Relaxed structures from a DFT study of interstitial B in a stack of amorphous SiO2 between Mo(110) electrodes with 1.8 more O per nm²

They can include metastable forms and reference structures, such as a clean host or a free molecule. Learned potentials proposed many of the starting structures, and made any amorphous part.

A periodic cell (BMo80O88Si42), relaxed in r2SCAN:
211
Lattice="10.3305 0 0 -0.961 10.8722 0 0.6395 -0.0669 28.3016" pbc="T T T"
Mo 0.235 2.497 0.011
Mo 7.992 3.151 0.049
Mo 5.309 3.83 0.048
Mo 2.768 4.346 0.037
Mo 5.101 6.49 0.026
Mo 2.448 7.249 0.049
Mo 7.363 8.611 0.038
Mo -0.472 10.739 0.044
Mo 8.148 0.518 0.125
Mo 2.936 1.771 0.096
Mo 7.736 5.925 0.103
Mo -0.128 7.827 0.056
Mo 2.084 9.908 0.143
Mo 4.375 0.051 2.168
Mo 9.361 1.438 2.218
Mo 6.722 2.152 2.229
Mo 4.134 2.785 2.234
Mo 1.446 3.481 2.215
Mo 9.134 4.159 2.227
Mo 6.504 4.842 2.212
Mo 3.868 5.521 2.183
Mo 1.206 6.187 2.23
Mo 8.894 6.862 2.197
Mo 6.224 7.575 2.174
Mo 3.618 8.227 2.22
Mo 0.967 8.928 2.217
Mo 8.67 9.582 2.175
Mo 6.006 10.308 2.19
Mo 1.667 0.779 2.266
Mo 8.178 0.434 4.448
Mo 5.541 1.107 4.447
Mo 7.949 3.14 4.444
Mo 2.662 4.489 4.442
Mo 7.692 5.868 4.443
Mo 5.052 6.535 4.425
Mo 2.418 7.221 4.429
Mo -0.232 7.908 4.444
Mo 7.449 8.589 4.426
Mo 4.819 9.254 4.442
Mo 2.891 1.775 4.456
Mo 0.239 2.479 4.474
Mo 5.304 3.823 4.465
Mo 0.011 5.189 4.459
Mo 2.172 9.943 4.45
Mo -0.48 10.638 4.455
Mo 4.342 0.084 6.634
Mo 3.612 8.234 6.647
Mo 0.983 8.944 6.631
Mo 1.67 0.783 6.721
Mo 9.379 1.45 6.729
Mo 6.727 2.12 6.728
Mo 4.091 2.79 6.726
Mo 1.449 3.494 6.69
Mo 9.13 4.177 6.677
Mo 6.486 4.827 6.683
Mo 3.842 5.522 6.654
Mo 1.204 6.196 6.683
Mo 8.883 6.887 6.663
Mo 6.252 7.572 6.652
Mo 8.653 9.61 6.721
Mo 6 10.285 6.675
Mo 2.973 1.724 8.81
Mo -0.032 5.151 8.798
Mo 7.714 5.913 8.806
Mo 5.051 6.548 8.782
Mo 2.393 7.256 8.8
Mo 4.829 9.324 8.783
Mo 2.207 9.99 8.79
Mo 8.237 0.475 8.904
Mo 5.615 1.107 8.898
Mo 0.211 2.628 8.885
Mo 7.922 3.132 8.88
Mo 5.268 3.937 8.93
Mo -0.284 7.928 8.864
Mo 7.345 8.624 8.858
Mo -0.438 10.427 8.922
Mo 2.682 4.522 8.96
O 1.855 2.864 10.022
O 9.346 6.297 10.342
O 9.727 0.49 10.484
O 6.34 2.741 10.501
B 5.897 7.657 10.567
Si 1.243 8.646 10.793
Si 4.541 5.249 11.033
O 6.958 8.319 11.182
O 5.014 6.857 11.298
O 2.903 5.16 11.384
O 1.927 9.777 11.78
Si 9.88 6.455 11.896
Si 6.543 3.409 11.996
O 0.675 7.613 11.959
Si 9.895 0.33 12.093
O 8.152 3.878 12.126
O 5.354 4.47 12.247
O 0.348 5.082 12.308
O 1.028 0.788 12.529
Si 1.913 4.689 12.595
Si 7.721 8.385 12.635
O 8.681 9.676 12.568
O 8.613 7.02 12.791
O 8.906 1.321 12.873
O 2.129 3.122 12.931
O 4.191 9.788 13.033
Si 2.588 10.052 13.218
Si 8.378 2.759 13.349
O 6.738 2.49 13.358
Si 1.904 1.647 13.565
O 3.239 0.723 13.707
O 6.574 8.632 13.748
O 2.394 5.535 13.869
Si 5.191 9.331 14.233
O 2.049 9.026 14.377
O 9.27 3.303 14.588
O 1.143 1.891 14.997
O 5.441 10.703 15.047
O 4.401 8.259 15.151
O 5.294 2.358 15.535
Si 2.36 5.309 15.461
Si 2.844 8.308 15.61
Si 0.17 3.035 15.658
O 1.057 4.396 15.869
O 3.737 4.557 15.865
Si 6.213 1.092 16.007
O 2.298 6.832 16.03
O 7.708 1.597 16.337
Si 4.867 3.602 16.488
O 6.251 4.381 16.91
O 2.728 9.271 16.905
O 9.895 2.549 17.104
O 5.555 0.639 17.418
O 5.241 6.737 17.36
Si 8.698 1.534 17.606
O 0.311 9.878 17.67
O 9.268 0.042 17.827
O 4.23 2.958 17.833
Si 6.396 5.662 17.892
O 7.954 6.109 18.086
Si 1.864 9.966 18.062
O 3.172 0.642 18.377
Si 4.542 1.476 18.382
Si 9.351 10 18.631
Si 4.461 6.639 18.817
O 8.749 8.514 18.821
O 2.904 6.171 18.916
O 7.872 1.816 19.001
O 0.19 6.54 19.113
Si 8.928 6.938 19.129
O 5.58 5.522 19.34
O 2.109 9.186 19.434
O 4.676 8.078 19.48
O 5.301 1.604 19.801
Si 1.595 6.23 19.917
Si 6.832 1.143 20.084
O 5.858 10.386 20.089
O 9.761 10.684 20.056
O 8.348 6.675 20.608
O 1.406 4.826 20.701
Si 5.17 9.039 20.667
Si 2.273 8.893 21.004
O 1.968 7.303 21.081
O 6.316 8.272 21.502
O 3.778 9.306 21.497
O 7.211 1.639 21.564
Si -0.246 10.498 21.644
Si 7.341 7.045 21.8
O 1.127 9.661 21.832
Si 1.26 4.306 22.221
O 6.495 5.754 22.21
O 8.759 9.771 22.233
O 10.259 3.373 22.351
O 0.965 0.984 22.481
O 2.511 3.328 22.637
Si 7.426 1.548 23.147
O 8.195 7.446 23.116
Si 10.353 2.033 23.281
O 4.877 4.181 23.26
O 1.226 5.543 23.274
O 8.97 1.216 23.473
Si 5.754 5.48 23.604
Si 8.345 8.978 23.582
O 7.232 3.005 23.778
O 6.445 0.493 23.883
Si 3.554 3.508 23.858
O 4.826 6.703 24.069
O 7.006 9.375 24.399
O 9.632 9.136 24.556
O 4.311 9.119 24.7
O 3.985 2.229 24.753
O 0.498 2.541 24.752
O 6.806 5.246 24.838
Si 1.752 5.636 24.828
O 2.94 4.545 24.933
Si 5.613 10.088 24.881
O 2.425 7.129 25.038
Si 4.008 7.584 25.143
Si 7.235 3.735 25.201
O 0.457 5.076 25.699
O 8.651 3.562 25.976
O 6.065 3.087 26.143
Si 10.37 3.455 26.065
Si 9.743 9.062 26.137
Si 4.498 2.385 26.324
O 5.664 10.48 26.458
O 4.577 7.444 26.696
O 9.254 7.638 26.802
O 0.889 9.337 26.773
O 8.794 10.152 26.929
O 2.439 5.607 27.222
Mo 5.477 9.14 28.138
Mo 6.137 0.907 28.234
Mo 0.742 5.135 28.28

A periodic cell (BMo80O88Si42), relaxed in r2SCAN:
211
Lattice="10.3305 0 0 -0.961 10.8722 0 0.6395 -0.0669 28.3016" pbc="T T T"
Mo 8.045 3.15 0.039
Mo 5.354 3.831 0.032
Mo 2.816 4.345 0.019
Mo 5.151 6.488 0.002
Mo 2.501 7.244 0.032
Mo -0.057 7.836 0.035
Mo 7.42 8.6 0.025
Mo -0.416 10.728 0.021
Mo 8.209 0.523 0.102
Mo 2.99 1.764 0.09
Mo 7.787 5.929 0.08
Mo 2.145 9.906 0.126
Mo 4.433 0.05 2.147
Mo 1.727 0.777 2.249
Mo 9.423 1.436 2.197
Mo 6.778 2.157 2.206
Mo 4.189 2.788 2.217
Mo 1.499 3.479 2.2
Mo 9.188 4.159 2.209
Mo 6.561 4.845 2.195
Mo 3.924 5.522 2.168
Mo 1.265 6.178 2.219
Mo 8.957 6.861 2.176
Mo 6.283 7.572 2.154
Mo 3.68 8.222 2.207
Mo 1.032 8.924 2.201
Mo 8.738 9.578 2.15
Mo 6.067 10.309 2.164
Mo 8.234 0.439 4.405
Mo 5.606 1.108 4.419
Mo 2.955 1.767 4.433
Mo 8.009 3.146 4.426
Mo 5.367 3.821 4.449
Mo 2.723 4.489 4.438
Mo 0.078 5.188 4.444
Mo 7.757 5.865 4.423
Mo 5.109 6.527 4.416
Mo 2.479 7.221 4.421
Mo -0.161 7.893 4.421
Mo 7.509 8.587 4.392
Mo 4.876 9.253 4.409
Mo 2.241 9.935 4.433
Mo -0.416 10.634 4.43
Mo 0.299 2.481 4.456
Mo 4.424 0.066 6.61
Mo 3.889 5.531 6.646
Mo 8.97 6.877 6.636
Mo 6.329 7.574 6.596
Mo 1.065 8.919 6.625
Mo 8.757 9.63 6.637
Mo 6.057 10.297 6.624
Mo 1.741 0.784 6.693
Mo 9.433 1.464 6.706
Mo 6.79 2.128 6.708
Mo 4.16 2.786 6.69
Mo 1.499 3.486 6.663
Mo 9.183 4.181 6.684
Mo 6.547 4.838 6.672
Mo 1.273 6.193 6.696
Mo 3.693 8.211 6.658
Mo 7.524 8.695 8.671
Mo 3.041 1.658 8.756
Mo 0.013 5.144 8.81
Mo 5.135 6.55 8.818
Mo 4.959 9.359 8.775
Mo 2.299 9.953 8.757
Mo 8.3 0.483 8.851
Mo 5.695 1.101 8.865
Mo 0.207 2.579 8.901
Mo 7.91 3.18 8.899
Mo 5.27 3.928 8.88
Mo 2.625 4.377 8.899
Mo 7.763 5.992 8.862
Mo 2.529 7.272 8.916
Mo -0.181 7.905 8.872
Mo -0.35 10.428 8.88
O 1.892 2.709 9.973
B 6.504 7.585 10.215
O 9.898 0.7 10.382
O 9.431 6.307 10.362
O 6.344 2.955 10.517
O 3.94 6.829 10.589
Si 1.236 8.717 10.808
Si 4.209 5.229 10.909
O 2.661 4.805 11.357
O 6.422 7.83 11.539
O 1.931 9.856 11.766
Si 9.858 6.556 11.941
Si 9.711 0.405 11.989
Si 6.459 3.706 11.984
O 0.698 7.674 11.977
O 5.25 4.783 12.129
O 8.058 4.177 12.178
O 8.148 9.791 12.168
O 0.223 5.175 12.471
O 8.807 1.585 12.604
Si 1.714 4.542 12.638
Si 7.488 8.384 12.623
O 0.759 0.471 12.806
O 8.616 7.208 12.793
O 1.654 2.952 12.918
O 4.14 9.856 13.098
Si 2.53 10.094 13.239
O 6.633 2.734 13.322
Si 8.286 2.946 13.294
O 3.087 0.741 13.736
Si 1.653 1.51 13.66
O 2.436 5.29 13.861
O 6.56 8.715 13.91
Si 5.126 9.358 14.3
O 1.973 9.038 14.362
O 9.182 3.311 14.595
O 0.995 1.82 15.126
O 5.345 10.717 15.134
O 4.317 8.25 15.154
Si 2.309 5.253 15.463
O 5.225 2.361 15.603
Si 2.756 8.296 15.586
Si 10.388 3.038 15.698
O 0.985 4.375 15.874
O 2.2 6.806 15.932
O 3.675 4.566 15.989
Si 6.147 1.104 16.085
O 7.645 1.608 16.38
Si 4.821 3.605 16.567
O 2.645 9.237 16.9
O 6.217 4.381 16.952
O 9.783 2.622 17.164
O 5.234 6.757 17.351
O 5.518 0.643 17.504
Si 8.624 1.567 17.656
O 0.256 9.896 17.67
O 9.22 0.085 17.878
O 4.212 2.965 17.927
Si 6.38 5.683 17.901
O 7.939 6.126 18.082
Si 1.809 9.963 18.061
O 3.119 0.639 18.384
Si 4.489 1.47 18.456
Si 9.311 10.025 18.647
Si 4.443 6.673 18.801
O 8.716 8.534 18.834
O 2.885 6.2 18.891
O 7.787 1.846 19.041
O 0.177 6.559 19.099
Si 8.914 6.956 19.123
O 5.561 5.568 19.35
O 2.065 9.188 19.435
O 4.647 8.117 19.456
O 5.226 1.565 19.889
Si 1.582 6.24 19.9
Si 6.779 1.146 20.13
O 5.851 10.391 20.127
O 9.752 10.7 20.067
O 8.349 6.677 20.603
O 1.403 4.831 20.68
Si 5.151 9.038 20.67
Si 2.253 8.892 21.002
O 1.958 7.3 21.075
O 6.29 8.245 21.491
O 3.757 9.302 21.498
O 7.194 1.65 21.594
Si -0.252 10.504 21.65
Si 7.337 7.038 21.792
O 1.111 9.653 21.841
Si 1.269 4.312 22.203
O 6.521 5.733 22.21
O 8.747 9.783 22.233
O 10.271 3.376 22.342
O 0.973 0.986 22.49
O 2.525 3.335 22.618
O 8.191 7.449 23.106
Si 7.437 1.564 23.168
Si 10.364 2.043 23.28
O 4.894 4.177 23.25
O 1.237 5.548 23.258
O 8.982 1.227 23.483
Si 5.767 5.476 23.599
Si 8.35 8.977 23.576
O 7.262 3.03 23.783
Si 3.566 3.51 23.842
O 6.458 0.515 23.914
O 4.84 6.71 24.042
O 7.016 9.377 24.396
O 9.647 9.123 24.539
O 4 2.236 24.744
O 0.518 2.56 24.745
O 4.328 9.127 24.702
Si 1.772 5.646 24.807
O 2.956 4.552 24.913
O 6.801 5.255 24.852
Si 5.631 10.092 24.886
O 2.447 7.136 25.022
Si 4.032 7.585 25.13
Si 7.26 3.751 25.208
O 0.486 5.095 25.694
O 8.681 3.59 25.976
O 6.103 3.067 26.141
Si 10.4 3.473 26.06
Si 9.78 9.048 26.116
Si 4.521 2.395 26.312
O 5.7 10.476 26.463
O 4.615 7.434 26.675
O 0.929 9.326 26.74
O 9.3 7.625 26.789
O 8.838 10.143 26.913
O 2.492 5.61 27.203
Mo 5.518 9.139 28.133
Mo 6.193 0.912 28.217
Mo 0.927 2.428 28.291
Mo 0.801 5.129 28.265

A periodic cell (BMo80O88Si42), relaxed in r2SCAN:
211
Lattice="10.3305 0 0 -0.961 10.8722 0 0.6395 -0.0669 28.3016" pbc="T T T"
Mo 0.249 2.49 0.035
Mo 5.298 3.796 0.047
Mo 2.78 4.297 0.029
Mo 5.078 6.433 0.023
Mo -0.257 7.773 0.011
Mo 8.186 0.443 0.079
Mo 2.96 1.723 0.108
Mo 8.004 3.097 0.052
Mo 2.429 7.199 0.062
Mo 7.332 8.538 0.114
Mo 2.076 9.836 0.091
Mo -0.446 10.739 0.062
Mo 7.711 5.821 0.155
Mo 4.388 0.005 2.167
Mo 9.369 1.392 2.221
Mo 6.737 2.096 2.216
Mo 4.145 2.744 2.236
Mo 1.452 3.449 2.218
Mo 9.148 4.109 2.241
Mo 6.508 4.799 2.21
Mo 3.87 5.482 2.193
Mo 1.205 6.154 2.234
Mo 8.909 6.82 2.217
Mo 6.217 7.534 2.185
Mo 3.624 8.186 2.216
Mo 0.97 8.894 2.19
Mo 8.677 9.544 2.182
Mo 6.009 10.272 2.199
Mo 1.69 0.742 2.278
Mo 8.186 0.388 4.444
Mo 5.545 1.059 4.444
Mo 7.95 3.098 4.448
Mo 7.7 5.822 4.441
Mo 5.057 6.484 4.438
Mo 2.418 7.182 4.426
Mo -0.221 7.86 4.447
Mo 7.458 8.54 4.432
Mo 4.828 9.207 4.436
Mo -0.474 10.585 4.45
Mo 2.897 1.726 4.457
Mo 0.245 2.436 4.478
Mo 5.313 3.766 4.464
Mo 2.667 4.448 4.455
Mo 0.019 5.146 4.47
Mo 2.181 9.894 4.454
Mo 4.362 0.035 6.64
Mo 3.829 5.471 6.635
Mo 6.279 7.537 6.637
Mo 0.996 8.896 6.635
Mo 1.683 0.747 6.722
Mo 9.386 1.401 6.727
Mo 6.741 2.067 6.722
Mo 4.098 2.758 6.729
Mo 1.454 3.442 6.691
Mo 9.137 4.133 6.688
Mo 6.481 4.785 6.696
Mo 1.217 6.151 6.701
Mo 8.893 6.842 6.671
Mo 3.631 8.177 6.672
Mo 8.672 9.571 6.713
Mo 6.01 10.233 6.662
Mo 2.974 1.689 8.807
Mo -0.019 5.094 8.8
Mo 7.722 5.868 8.836
Mo 5.097 6.482 8.846
Mo 2.414 7.215 8.834
Mo 7.34 8.573 8.844
Mo 4.819 9.235 8.795
Mo 2.212 9.95 8.792
Mo 8.243 0.407 8.876
Mo 5.627 1.038 8.874
Mo 0.202 2.565 8.909
Mo 7.916 3.107 8.881
Mo 5.284 3.851 8.861
Mo -0.276 7.887 8.862
Mo -0.412 10.389 8.914
Mo 2.696 4.488 8.978
O 1.87 2.828 10.024
O 9.352 6.272 10.332
O 9.797 0.596 10.413
O 6.337 2.766 10.47
B 5.678 7.525 10.796
Si 1.231 8.666 10.795
Si 4.49 5.58 11.113
O 6.848 8.264 11.127
O 2.857 5.175 11.345
O 1.902 9.8 11.786
Si 6.501 3.485 11.947
Si 9.855 6.475 11.892
O 4.918 7.034 11.857
Si 9.865 0.391 12.032
O 0.654 7.631 11.951
O 8.111 3.964 12.092
O 5.291 4.519 12.116
O 0.322 5.111 12.337
O 8.594 9.725 12.411
O 0.984 0.784 12.558
Si 1.893 4.708 12.584
Si 7.658 8.42 12.558
O 8.577 7.074 12.743
O 8.858 1.401 12.763
O 2.083 3.135 12.907
O 4.172 9.848 13.028
Si 2.57 10.086 13.22
O 6.695 2.575 13.317
Si 8.338 2.826 13.3
Si 1.87 1.669 13.564
O 3.209 0.755 13.704
O 6.577 8.707 13.72
O 2.422 5.539 13.849
Si 5.179 9.365 14.211
O 2.043 9.056 14.38
O 9.238 3.324 14.552
O 1.114 1.924 14.994
O 5.43 10.729 15.043
O 4.402 8.282 15.129
Si 2.354 5.327 15.444
O 5.287 2.374 15.539
Si 0.137 3.074 15.634
Si 2.85 8.329 15.6
O 1.028 4.436 15.828
O 3.713 4.561 15.88
Si 6.206 1.109 16.01
O 2.298 6.851 16.009
O 7.701 1.617 16.334
Si 4.858 3.617 16.494
O 6.241 4.407 16.904
O 2.746 9.282 16.903
O 9.87 2.6 17.087
O 5.559 0.652 17.424
O 5.231 6.759 17.383
Si 8.699 1.557 17.595
O 0.33 9.884 17.668
O 9.297 0.074 17.796
O 4.239 2.969 17.847
Si 6.386 5.676 17.9
O 7.942 6.126 18.105
Si 1.882 9.974 18.063
O 3.183 0.649 18.39
Si 4.552 1.487 18.394
Si 9.361 10.022 18.614
Si 4.456 6.641 18.841
O 8.744 8.54 18.799
O 2.893 6.187 18.93
O 7.881 1.812 19.001
O 0.18 6.566 19.123
Si 8.918 6.97 19.135
O 5.568 5.509 19.344
O 2.133 9.187 19.431
O 4.692 8.059 19.535
O 5.316 1.606 19.811
Si 1.583 6.253 19.928
O 9.762 10.708 20.041
Si 6.847 1.136 20.088
O 5.867 10.378 20.099
O 8.342 6.733 20.619
O 1.388 4.849 20.712
Si 5.178 9.043 20.705
Si 2.279 8.911 21.006
O 1.961 7.324 21.093
O 3.777 9.326 21.515
O 7.241 1.627 21.566
O 6.311 8.29 21.574
Si -0.244 10.526 21.629
Si 7.366 7.078 21.843
O 1.13 9.691 21.816
Si 1.257 4.33 22.233
O 8.761 9.797 22.22
O 6.554 5.765 22.254
O 10.257 3.399 22.382
O 0.969 1.013 22.464
O 2.511 3.347 22.635
O 8.25 7.478 23.142
Si 7.444 1.536 23.15
O 4.884 4.185 23.244
Si 10.368 2.047 23.294
O 1.236 5.566 23.287
O 8.988 1.23 23.496
Si 5.775 5.465 23.621
Si 8.413 9.014 23.597
O 7.216 2.989 23.782
O 6.477 0.466 23.883
Si 3.561 3.519 23.852
O 4.843 6.687 24.082
O 7.086 9.395 24.45
O 9.74 9.223 24.511
O 3.988 2.237 24.747
O 4.368 9.101 24.717
O 0.53 2.54 24.766
Si 1.762 5.643 24.84
O 2.951 4.552 24.933
O 6.792 5.207 24.88
Si 5.666 10.076 24.897
O 2.446 7.132 25.06
Si 7.236 3.694 25.217
Si 4.035 7.571 25.157
O 0.46 5.076 25.703
O 8.663 3.522 25.974
Si 10.381 3.452 26.072
Si 9.834 9.267 26.102
O 6.087 3.008 26.164
Si 4.487 2.366 26.323
O 5.691 10.474 26.475
O 4.596 7.419 26.711
O 9.231 7.891 26.758
O 0.991 9.368 26.81
O 9.065 10.548 26.755
O 2.436 5.572 27.227
Mo 6.159 0.86 28.236
Mo 5.471 9.096 28.151
Mo 0.728 5.14 28.279

A periodic cell (BMo80O88Si42), relaxed in r2SCAN:
211
Lattice="10.3305 0 0 -0.961 10.8722 0 0.6395 -0.0669 28.3016" pbc="T T T"
Mo 8.023 3.088 0.015
Mo 5.338 3.764 0.015
Mo 2.802 4.282 0.001
Mo 2.468 7.189 0.02
Mo -0.107 7.762 0.019
Mo -0.436 10.676 0.016
Mo 8.184 0.467 0.086
Mo 2.97 1.71 0.057
Mo 7.756 5.856 0.069
Mo 2.115 9.849 0.102
Mo 3.901 5.458 2.149
Mo 6.258 7.507 2.134
Mo 8.708 9.517 2.132
Mo 3.446 10.861 2.127
Mo 1.703 0.716 2.232
Mo 9.395 1.376 2.179
Mo 6.753 2.089 2.192
Mo 4.164 2.724 2.197
Mo 1.474 3.416 2.177
Mo 9.166 4.095 2.19
Mo 6.538 4.782 2.175
Mo 1.243 6.122 2.198
Mo 8.932 6.801 2.16
Mo 3.653 8.162 2.179
Mo 1.008 8.867 2.181
Mo 6.042 10.239 2.151
Mo 8.207 0.368 4.397
Mo 5.579 1.037 4.398
Mo 2.928 1.7 4.416
Mo 0.268 2.414 4.437
Mo 7.983 3.076 4.41
Mo 5.341 3.75 4.423
Mo 2.695 4.42 4.407
Mo 0.044 5.124 4.426
Mo 7.731 5.791 4.403
Mo 5.088 6.466 4.391
Mo 2.448 7.153 4.392
Mo -0.203 7.833 4.398
Mo 7.486 8.515 4.386
Mo 4.85 9.19 4.389
Mo 2.21 9.865 4.414
Mo -0.447 10.568 4.41
Mo 4.403 0.005 6.601
Mo 3.857 5.426 6.596
Mo 1.232 6.108 6.646
Mo 8.931 6.812 6.627
Mo 6.296 7.502 6.578
Mo 3.655 8.134 6.635
Mo 1.015 8.864 6.6
Mo 6.04 10.21 6.609
Mo 1.695 0.724 6.673
Mo 9.403 1.386 6.698
Mo 6.766 2.049 6.676
Mo 4.12 2.716 6.657
Mo 1.472 3.419 6.654
Mo 9.157 4.101 6.669
Mo 6.517 4.763 6.652
Mo 8.696 9.551 6.654
Mo 7.432 8.606 8.697
Mo 2.212 9.923 8.69
Mo 8.258 0.438 8.844
Mo 5.646 0.993 8.775
Mo 2.986 1.628 8.753
Mo 5.275 3.779 8.838
Mo -0.013 5.08 8.789
Mo 7.744 5.868 8.827
Mo 5.128 6.461 8.833
Mo 2.46 7.102 8.758
Mo -0.268 7.835 8.817
Mo 4.893 9.206 8.802
Mo 0.211 2.526 8.892
Mo 7.909 3.098 8.895
Mo 2.689 4.402 8.89
Mo -0.327 10.334 8.947
O 1.904 2.773 9.987
O 2.731 8.569 10.249
O 9.398 6.29 10.338
B 6.151 7.509 10.309
O 9.885 0.684 10.39
O 6.444 3.045 10.54
Si 4.393 5.337 10.816
Si 1.22 8.963 10.913
O 2.821 5.198 11.391
O 6.609 8.065 11.437
O 0.726 7.693 11.828
Si 9.887 6.579 11.89
Si 9.788 0.536 12.025
Si 6.541 3.792 11.997
O 1.68 10.031 12.043
O 5.328 4.854 12.116
O 8.14 4.258 12.206
O 8.382 9.881 12.338
O 0.328 5.237 12.421
O 8.774 1.636 12.619
Si 7.606 8.493 12.633
Si 1.88 4.783 12.653
O 0.834 0.866 12.763
O 8.672 7.255 12.778
O 2.002 3.203 12.978
O 4.088 9.909 13.126
Si 8.332 3.023 13.32
O 6.68 2.849 13.357
Si 2.499 10.212 13.394
Si 1.794 1.759 13.689
O 6.568 8.794 13.844
O 3.149 0.879 13.88
O 2.43 5.604 13.918
Si 5.145 9.441 14.284
O 2.001 9.159 14.544
O 9.234 3.404 14.608
O 1.098 2.038 15.139
O 5.385 10.809 15.103
O 4.383 8.337 15.188
Si 2.333 5.403 15.513
O 5.259 2.431 15.591
Si 0.103 3.188 15.725
Si 2.847 8.396 15.707
O 0.985 4.555 15.908
O 3.678 4.614 15.95
Si 6.188 1.184 16.077
O 2.289 6.92 16.092
O 7.691 1.676 16.379
Si 4.828 3.669 16.547
O 6.221 4.449 16.936
O 2.8 9.331 17.026
O 9.821 2.72 17.172
O 5.213 6.803 17.381
O 5.555 0.731 17.498
Si 8.686 1.628 17.644
O 0.346 9.968 17.672
O 9.312 0.154 17.828
O 4.215 3.028 17.908
Si 6.379 5.735 17.904
O 7.939 6.182 18.071
Si 1.881 10.03 18.137
O 3.19 0.695 18.497
Si 4.542 1.556 18.47
Si 9.373 10.074 18.618
Si 4.435 6.685 18.837
O 8.761 8.585 18.767
O 2.885 6.195 18.933
O 7.863 1.857 19.044
O 0.179 6.595 19.116
Si 8.921 7.013 19.105
O 5.575 5.589 19.358
O 4.623 8.12 19.512
O 2.046 9.212 19.496
O 5.312 1.688 19.883
Si 1.573 6.258 19.928
Si 6.833 1.172 20.121
O 5.812 10.415 20.1
O 9.772 10.712 20.067
O 8.326 6.765 20.578
O 1.36 4.847 20.696
Si 5.132 9.073 20.697
O 1.961 7.307 21.111
Si 2.245 8.901 21.055
O 6.28 8.3 21.527
O 3.747 9.335 21.54
O 7.277 1.614 21.594
Si -0.259 10.512 21.656
Si 7.325 7.079 21.787
O 1.089 9.648 21.888
Si 1.244 4.316 22.215
O 6.511 5.765 22.186
O 8.726 9.806 22.229
O 10.248 3.377 22.367
O 0.964 0.997 22.489
O 2.508 3.341 22.604
O 8.196 7.459 23.097
Si 7.452 1.542 23.177
O 4.885 4.181 23.215
Si 10.364 2.042 23.3
O 1.218 5.545 23.277
O 8.989 1.224 23.548
Si 5.759 5.478 23.572
Si 8.35 8.986 23.572
O 7.236 3.015 23.761
Si 3.563 3.508 23.818
O 6.459 0.493 23.905
O 4.826 6.701 24.031
O 7.021 9.368 24.408
O 9.657 9.132 24.523
O 3.997 2.226 24.71
O 4.324 9.11 24.702
O 0.544 2.554 24.756
O 6.797 5.248 24.821
Si 1.767 5.63 24.822
O 2.959 4.542 24.899
Si 5.628 10.075 24.884
O 2.439 7.122 25.035
Si 4.025 7.569 25.127
Si 7.242 3.741 25.184
O 0.477 5.075 25.706
O 8.666 3.568 25.947
O 6.08 3.065 26.114
Si 10.38 3.454 26.06
Si 9.785 9.024 26.1
Si 4.509 2.361 26.283
O 5.692 10.451 26.462
O 4.61 7.404 26.67
O 9.297 7.596 26.749
O 0.931 9.293 26.739
O 8.833 10.103 26.905
O 2.483 5.55 27.187
Mo 5.519 9.076 28.117
Mo 6.163 0.86 28.206
Mo 0.779 5.082 28.245
Mo 0.906 2.374 28.279
Mo 5.771 6.369 28.29
Mo 8.038 8.476 28.297
